Relaxed structures from a DFT study of a free-standing 0.8 nm thick (0001) film of MoP (P-6m2); 5 atomic layers, both faces Mo-terminated, with 5.5 Cl atoms/nm² adsorbed in an ordered layer on the top face

They can include metastable forms, forms that only their symmetry keeps from distorting, and reference structures, such as a clean host or a free molecule. Many lattices were held, and may come from another functional.

A film (1 Cl, 6 Mo and 4 P atoms), relaxed in PBEsol:
11
Lattice="4.8539 2.8024 0 -1.618 2.8024 0 0 0 21.4" pbc="T T F"
Mo -1.475 2.884 7.69
Mo 1.773 2.892 7.692
P 0.153 3.824 9.091
P 3.376 3.817 9.092
Mo -1.443 2.903 10.712
Mo 1.758 2.883 10.761
P 3.425 3.845 12.279
P 0.109 3.799 12.435
Mo -1.617 2.803 13.785
Mo 1.956 2.997 13.829
Cl 1.747 4.744 15.573

A film (1 Cl, 6 Mo and 4 P atoms), relaxed in r2SCAN:
11
Lattice="4.8539 2.8024 0 -1.618 2.8024 0 0 0 21.4" pbc="T T F"
Mo -1.466 2.889 7.649
Mo 1.77 2.889 7.658
P 0.154 3.825 9.071
P 3.378 3.818 9.058
Mo -1.445 2.901 10.704
Mo 1.766 2.887 10.759
P 3.432 3.849 12.284
P 0.11 3.799 12.458
Mo 3.232 5.602 13.797
Mo 1.974 3.007 13.851
Cl 1.714 4.725 15.648

A film (1 Cl, 6 Mo and 4 P atoms), relaxed in PBEsol:
11
Lattice="4.8539 2.8024 0 -1.618 2.8024 0 0 0 21.4" pbc="T T F"
Mo 1.493 2.771 7.688
Mo 4.761 2.789 7.676
P 1.507 0.91 9.101
P 3.129 3.715 9.066
Mo 1.531 2.793 10.743
Mo 4.729 2.771 10.727
P 1.488 0.9 12.31
P 3.153 3.729 12.382
Mo 1.521 2.787 13.814
Mo 4.749 2.783 13.821
Cl 1.527 0.922 15.471

A film (1 Cl, 6 Mo and 4 P atoms), relaxed in r2SCAN:
11
Lattice="4.8539 2.8024 0 -1.618 2.8024 0 0 0 21.4" pbc="T T F"
Mo 4.758 2.788 7.64
Mo 1.496 2.773 7.651
P 3.127 3.714 9.04
P 1.507 0.91 9.07
Mo 1.527 2.79 10.745
Mo 4.737 2.775 10.726
P 1.488 0.9 12.339
P 3.16 3.733 12.374
Mo 1.558 2.808 13.842
Mo 4.703 2.756 13.843
Cl 1.53 0.924 15.528
